Relaxed structures from a DFT study of BO adsorbed on W(110)

They can include metastable forms and reference structures, such as a clean host or a free molecule. Learned potentials proposed many of the starting structures, and made any amorphous part.

A slab (BOW64), relaxed in rev-vdW-DF2 with the first 32 atoms held:
66
Lattice="10.9878 0 0 -3.6626 10.3594 0 0 0 22.5" pbc="T T F"
W 0 0 6
W 2.747 0 6
W 5.494 0 6
W 8.241 0 6
W -0.916 2.59 6
W 1.831 2.59 6
W 4.578 2.59 6
W 7.325 2.59 6
W -1.831 5.18 6
W 0.916 5.18 6
W 3.663 5.18 6
W 6.41 5.18 6
W -2.747 7.769 6
W 0 7.769 6
W 2.747 7.769 6
W 5.494 7.769 6
W 0.916 1.295 8.243
W 3.663 1.295 8.243
W 6.41 1.295 8.243
W 9.156 1.295 8.243
W 0 3.885 8.243
W 2.747 3.885 8.243
W 5.494 3.885 8.243
W 8.241 3.885 8.243
W -0.916 6.475 8.243
W 1.831 6.475 8.243
W 4.578 6.475 8.243
W 7.325 6.475 8.243
W -1.831 9.064 8.243
W 0.916 9.064 8.243
W 3.663 9.064 8.243
W 6.41 9.064 8.243
W 6.435 5.209 10.438
W 5.484 0.007 10.498
W 8.226 0.009 10.496
W 10.978 0.001 10.491
W 1.837 2.588 10.507
W 4.569 2.587 10.488
W 7.322 2.595 10.494
W 10.069 2.591 10.482
W -1.82 5.18 10.483
W 0.932 5.168 10.498
W 3.675 5.177 10.503
W -2.744 7.775 10.49
W 0.005 7.762 10.488
W 2.744 7.768 10.491
W 5.487 7.778 10.492
W -0.922 10.339 10.473
W 0.863 1.273 12.637
W 7.323 6.472 12.633
W -1.84 9.051 12.647
W 3.652 1.227 12.68
W 6.388 1.315 12.704
W 9.126 1.295 12.66
W -0.018 3.869 12.662
W 2.71 3.865 12.746
W 8.266 3.879 12.657
W 5.547 3.953 12.651
W 1.842 6.442 12.658
W -0.909 6.47 12.652
W 4.572 6.497 12.66
W 0.904 9.063 12.656
W 3.643 9.083 12.661
W 6.399 9.057 12.659
B 4.474 2.899 14.127
O 3.258 2.481 14.499

A slab (BOW64), relaxed in rev-vdW-DF2 with the first 32 atoms held:
66
Lattice="10.9878 0 0 -3.6626 10.3594 0 0 0 22.5" pbc="T T F"
W 0 0 6
W 2.747 0 6
W 5.494 0 6
W 8.241 0 6
W -0.916 2.59 6
W 1.831 2.59 6
W 4.578 2.59 6
W 7.325 2.59 6
W -1.831 5.18 6
W 0.916 5.18 6
W 3.663 5.18 6
W 6.41 5.18 6
W -2.747 7.769 6
W 0 7.769 6
W 2.747 7.769 6
W 5.494 7.769 6
W 0.916 1.295 8.243
W 3.663 1.295 8.243
W 6.41 1.295 8.243
W 9.156 1.295 8.243
W 0 3.885 8.243
W 2.747 3.885 8.243
W 5.494 3.885 8.243
W 8.241 3.885 8.243
W -0.916 6.475 8.243
W 1.831 6.475 8.243
W 4.578 6.475 8.243
W 7.325 6.475 8.243
W -1.831 9.064 8.243
W 0.916 9.064 8.243
W 3.663 9.064 8.243
W 6.41 9.064 8.243
W -0.898 2.615 10.45
W 2.748 0 10.485
W 10.982 0.01 10.502
W 1.841 2.587 10.489
W 4.588 2.582 10.491
W 7.336 2.588 10.502
W 0.916 5.18 10.489
W 3.665 5.174 10.488
W 6.409 5.181 10.485
W 9.151 5.187 10.489
W 2.731 7.747 10.464
W -0.006 7.77 10.488
W 5.477 7.782 10.502
W 8.23 7.776 10.491
W 1.849 10.347 10.502
W 4.574 10.353 10.486
W -0.01 3.87 12.636
W 1.821 6.459 12.64
W 4.573 6.463 12.643
W 0.907 9.055 12.643
W 0.936 1.294 12.663
W 3.676 1.291 12.66
W 6.421 1.327 12.677
W 9.174 1.319 12.698
W 2.749 3.877 12.654
W 5.497 3.882 12.655
W 8.234 3.904 12.663
W -0.924 6.474 12.654
W 7.317 6.486 12.66
W -1.835 9.066 12.655
W 6.436 9.086 12.678
W 3.629 9.017 12.752
B 8.314 0.106 14.233
O 3.962 9.491 14.79

A slab (BOW64), relaxed in rev-vdW-DF2 with the first 32 atoms held:
66
Lattice="10.9878 0 0 -3.6626 10.3594 0 0 0 22.5" pbc="T T F"
W 0 0 6
W 2.747 0 6
W 5.494 0 6
W 8.241 0 6
W -0.916 2.59 6
W 1.831 2.59 6
W 4.578 2.59 6
W 7.325 2.59 6
W -1.831 5.18 6
W 0.916 5.18 6
W 3.663 5.18 6
W 6.41 5.18 6
W -2.747 7.769 6
W 0 7.769 6
W 2.747 7.769 6
W 5.494 7.769 6
W 0.916 1.295 8.243
W 3.663 1.295 8.243
W 6.41 1.295 8.243
W 9.156 1.295 8.243
W 0 3.885 8.243
W 2.747 3.885 8.243
W 5.494 3.885 8.243
W 8.241 3.885 8.243
W -0.916 6.475 8.243
W 1.831 6.475 8.243
W 4.578 6.475 8.243
W 7.325 6.475 8.243
W -1.831 9.064 8.243
W 0.916 9.064 8.243
W 3.663 9.064 8.243
W 6.41 9.064 8.243
W 5.489 0.008 10.503
W 8.232 0.006 10.488
W 10.981 0.001 10.489
W 1.828 2.586 10.496
W 4.574 2.592 10.5
W 7.316 2.591 10.503
W 10.069 2.589 10.484
W -1.826 5.178 10.491
W 0.925 5.173 10.496
W 3.665 5.184 10.496
W 6.422 5.194 10.468
W -2.747 7.77 10.493
W 0.004 7.765 10.491
W 2.747 7.773 10.484
W 5.491 7.776 10.489
W -0.926 10.343 10.468
W 3.602 1.237 12.649
W 0.894 1.296 12.648
W 5.529 3.963 12.649
W 4.57 6.495 12.648
W 7.331 6.479 12.648
W -1.833 9.058 12.648
W 6.432 1.279 12.709
W 9.138 1.31 12.658
W 0 3.879 12.665
W 8.274 3.903 12.653
W -0.92 6.478 12.664
W 1.838 6.476 12.665
W 0.909 9.027 12.653
W 3.643 9.078 12.657
W 6.402 9.07 12.653
W 2.722 3.903 12.757
B 4.073 2.947 14.129
O 5.177 2.165 14.251

A slab (BOW64), relaxed in rev-vdW-DF2 with the first 32 atoms held:
66
Lattice="10.9878 0 0 -3.6626 10.3594 0 0 0 22.5" pbc="T T F"
W 0 0 6
W 2.747 0 6
W 5.494 0 6
W 8.241 0 6
W -0.916 2.59 6
W 1.831 2.59 6
W 4.578 2.59 6
W 7.325 2.59 6
W -1.831 5.18 6
W 0.916 5.18 6
W 3.663 5.18 6
W 6.41 5.18 6
W -2.747 7.769 6
W 0 7.769 6
W 2.747 7.769 6
W 5.494 7.769 6
W 0.916 1.295 8.243
W 3.663 1.295 8.243
W 6.41 1.295 8.243
W 9.156 1.295 8.243
W 0 3.885 8.243
W 2.747 3.885 8.243
W 5.494 3.885 8.243
W 8.241 3.885 8.243
W -0.916 6.475 8.243
W 1.831 6.475 8.243
W 4.578 6.475 8.243
W 7.325 6.475 8.243
W -1.831 9.064 8.243
W 0.916 9.064 8.243
W 3.663 9.064 8.243
W 6.41 9.064 8.243
W 0.026 0.029 10.439
W 2.758 0 10.483
W 1.835 2.595 10.49
W 4.583 2.582 10.488
W 7.323 2.588 10.491
W 10.065 2.598 10.493
W 0.906 5.181 10.492
W 3.657 5.16 10.473
W 6.399 5.187 10.497
W 9.142 5.188 10.496
W -2.75 7.775 10.494
W -0.003 7.771 10.482
W 2.753 7.768 10.506
W 5.485 7.767 10.488
W 1.848 10.348 10.498
W 4.591 10.357 10.503
W 0.914 1.292 12.632
W 2.739 3.871 12.647
W 1.78 6.453 12.637
W 3.67 1.29 12.652
W 6.421 1.262 12.658
W 9.151 1.317 12.66
W -0.01 3.877 12.659
W 5.483 3.883 12.656
W 8.222 3.903 12.661
W 4.569 6.408 12.681
W -0.945 6.475 12.661
W 7.306 6.495 12.703
W 0.897 9.049 12.662
W 3.625 9.045 12.745
W -1.806 9.058 12.657
W 6.463 9.131 12.653
B 5.387 8.085 14.13
O 4.175 7.659 14.502
